Relaxed surfaces of Ba2Sr3V3O13 (P-3)

Miller indices refer to the conventional cell with roughly a = 10.2 Å, c = 7.6 Å. A slab's termination, or an adsorbate's site, needn't be the most stable one. Unless it was free, the lattice is the bulk crystal's, which may come from another functional.

A (0001) slab (4 Ba, 26 O, 6 Sr and 6 V atoms), relaxed in r2SCAN+U with the first 10 atoms held:
42
Lattice="10.1686 0 0 -5.0843 8.8063 0 0 0 23.5134" pbc="T T F"
O 0 0 9.746
O -0.8 3.142 9.977
O 2.763 6.543 9.977
O -1.963 7.928 9.977
Ba 0 5.871 10.411
Ba 5.084 2.935 10.602
O 7.048 0.878 11.036
O 2.321 2.264 11.036
O 5.884 5.664 11.036
O 0 0 11.268
Ba 0.005 5.869 6.735
O -0.637 2.92 7.289
O 2.874 6.791 7.288
O -2.236 7.903 7.291
O 1.558 4.616 8.392
O -1.861 5.148 8.393
O 0.308 7.844 8.395
V -1.69 3.412 8.522
V 2.974 5.635 8.523
V -1.281 8.564 8.524
O 3.729 1.441 8.586
O 7.058 2.506 8.58
O 4.472 4.861 8.581
Sr 7.692 0.036 8.859
Sr 1.274 2.127 8.857
Sr 6.296 6.641 8.857
Sr -1.208 2.165 12.157
Sr 3.813 6.679 12.154
Sr -2.605 8.771 12.155
O 0.612 3.947 12.427
O -1.975 6.301 12.438
O 1.356 7.365 12.429
V 6.367 0.243 12.491
V 2.109 3.172 12.49
V 6.775 5.392 12.491
O 4.78 0.967 12.624
O 6.949 3.656 12.616
O 3.526 4.189 12.619
O 7.327 0.902 13.721
O 2.204 2.016 13.724
O 5.719 5.874 13.726
Ba 5.082 2.948 14.278

A (0001) slab with H added as an adsorbate (4 Ba, 1 H, 26 O, 6 Sr and 6 V atoms, net moment 1 μB), relaxed in r2SCAN+U with the first 16 atoms held:
43
Lattice="10.1686 0 0 -5.0843 8.8063 0 0 0 23.5134" pbc="T T F"
Ba 0.005 5.869 6.735
O -0.637 2.92 7.289
O 2.874 6.791 7.288
O -2.236 7.903 7.291
O 1.558 4.616 8.392
O -1.861 5.148 8.393
O 0.308 7.844 8.395
V -1.69 3.412 8.522
V 2.974 5.635 8.523
V -1.281 8.564 8.524
O 3.729 1.441 8.586
O 7.058 2.506 8.58
O 4.472 4.861 8.581
Sr 7.692 0.036 8.859
Sr 1.274 2.127 8.857
Sr 6.296 6.641 8.857
O 10.166 -0.001 9.778
O -0.779 3.162 9.961
O 2.739 6.535 9.977
O -1.951 7.895 9.963
Ba 5.037 2.932 10.346
Ba -0.012 5.871 10.711
O 6.994 0.884 11.038
O 2.335 2.257 11.035
O 5.882 5.693 11.051
O 5.044 8.775 11.293
Sr 2.451 0.007 12.085
Sr -1.213 2.133 12.088
Sr 3.818 6.642 12.156
V 6.334 0.274 12.507
V 2.109 3.259 12.503
O 7.052 3.695 12.535
O 0.526 3.907 12.509
V 6.795 5.408 12.481
O -1.985 6.379 12.479
O 1.389 7.388 12.516
O 4.744 0.949 12.621
O 3.604 4.174 12.631
O 7.252 1.02 13.729
O 5.742 5.784 13.756
O 2.201 1.904 13.899
Ba 5.258 2.985 14.21
H 1.731 2.132 14.706

A (0001) slab with H added as an adsorbate (4 Ba, 1 H, 26 O, 6 Sr and 6 V atoms, net moment 1 μB), relaxed in r2SCAN+U with the first 16 atoms held:
43
Lattice="10.1686 0 0 -5.0843 8.8063 0 0 0 23.5134" pbc="T T F"
Ba 0.005 5.869 6.735
O -0.637 2.92 7.289
O 2.874 6.791 7.288
O -2.236 7.903 7.291
O 1.558 4.616 8.392
O -1.861 5.148 8.393
O 0.308 7.844 8.395
V -1.69 3.412 8.522
V 2.974 5.635 8.523
V -1.281 8.564 8.524
O 3.729 1.441 8.586
O 7.058 2.506 8.58
O 4.472 4.861 8.581
Sr 7.692 0.036 8.859
Sr 1.274 2.127 8.857
Sr 6.296 6.641 8.857
O 5.071 8.804 9.738
O -0.783 3.179 9.971
O 2.74 6.538 9.97
O -1.945 7.903 9.969
Ba 5.053 2.928 10.348
Ba -0.009 5.891 10.619
O 7.037 0.84 11.034
O 5.943 5.625 11.031
O 2.152 2.273 11.087
O 5.064 8.705 11.252
Sr -1.181 2.066 12.076
Sr 3.859 6.591 12.138
Sr -2.629 8.797 12.142
V 6.363 0.208 12.488
O 3.649 4.143 12.534
V 6.831 5.345 12.481
O -1.929 6.298 12.483
O 1.403 7.315 12.496
O 4.773 0.884 12.572
V 2.194 3.152 12.643
O 7.068 3.631 12.569
O 0.445 3.999 12.675
H 0.277 4.615 13.396
O 7.273 0.937 13.717
O 5.766 5.771 13.727
O 2.305 1.961 13.851
Ba 5.201 2.895 14.216

A (0001) slab with H added as an adsorbate (4 Ba, 1 H, 26 O, 6 Sr and 6 V atoms, net moment 1 μB), relaxed in r2SCAN+U with the first 16 atoms held:
43
Lattice="10.1686 0 0 -5.0843 8.8063 0 0 0 23.5134" pbc="T T F"
Ba 0.005 5.869 6.735
O -0.637 2.92 7.289
O 2.874 6.791 7.288
O -2.236 7.903 7.291
O 1.558 4.616 8.392
O -1.861 5.148 8.393
O 0.308 7.844 8.395
V -1.69 3.412 8.522
V 2.974 5.635 8.523
V -1.281 8.564 8.524
O 3.729 1.441 8.586
O 7.058 2.506 8.58
O 4.472 4.861 8.581
Sr 7.692 0.036 8.859
Sr 1.274 2.127 8.857
Sr 6.296 6.641 8.857
O 5.081 8.784 9.649
O -0.782 3.148 9.962
O 2.742 6.529 9.984
O -1.95 7.889 9.956
Ba 5.033 2.922 10.356
Ba -0.005 5.922 10.656
O 6.958 0.922 11.058
O 2.324 2.266 11.06
O 5.878 5.641 11.051
O 5.019 8.725 11.165
Sr -1.115 2.106 12.115
Sr -2.664 8.8 12.052
Sr 3.804 6.58 12.174
O -1.978 6.403 12.45
V 6.339 0.305 12.541
V 2.019 3.258 12.524
O 0.566 4.113 12.454
V 6.83 5.404 12.466
O 1.409 7.424 12.529
O 7.144 3.706 12.556
O 4.738 0.969 12.728
O 3.552 4.093 12.797
O 1.413 1.698 13.571
O 7.298 1.043 13.743
O 5.777 5.759 13.752
Ba 5.402 3.042 14.253
H 1.238 1.889 14.493

A (0001) slab (4 Ba, 26 O, 6 Sr and 6 V atoms), relaxed in r2SCAN+U with the first 16 atoms held:
42
Lattice="10.1686 0 0 -5.0843 8.8063 0 0 0 23.5134" pbc="T T F"
Ba 0.005 5.869 6.735
O -0.637 2.92 7.289
O 2.874 6.791 7.288
O -2.236 7.903 7.291
O 1.558 4.616 8.392
O -1.861 5.148 8.393
O 0.308 7.844 8.395
V -1.69 3.412 8.522
V 2.974 5.635 8.523
V -1.281 8.564 8.524
O 3.729 1.441 8.586
O 7.058 2.506 8.58
O 4.472 4.861 8.581
Sr 7.692 0.036 8.859
Sr 1.274 2.127 8.857
Sr 6.296 6.641 8.857
O 5.086 8.801 9.753
O -0.788 3.156 9.968
O 2.742 6.544 9.968
O -1.951 7.907 9.969
Ba 5.087 2.937 10.328
Ba -0.001 5.872 10.713
O 7.048 0.897 11.036
O 2.334 2.252 11.035
O 5.87 5.666 11.04
O 5.078 8.805 11.272
Sr -1.21 2.162 12.144
Sr 3.816 6.674 12.146
Sr -2.611 8.778 12.141
V 6.357 0.273 12.485
V 2.14 3.165 12.483
O 0.615 3.909 12.473
V 6.758 5.375 12.487
O -2.004 6.325 12.482
O 1.391 7.386 12.478
O 4.76 0.941 12.558
O 6.98 3.659 12.552
O 3.517 4.214 12.557
O 7.256 0.989 13.728
O 2.301 2.028 13.727
O 5.688 5.788 13.734
Ba 5.093 2.939 14.209
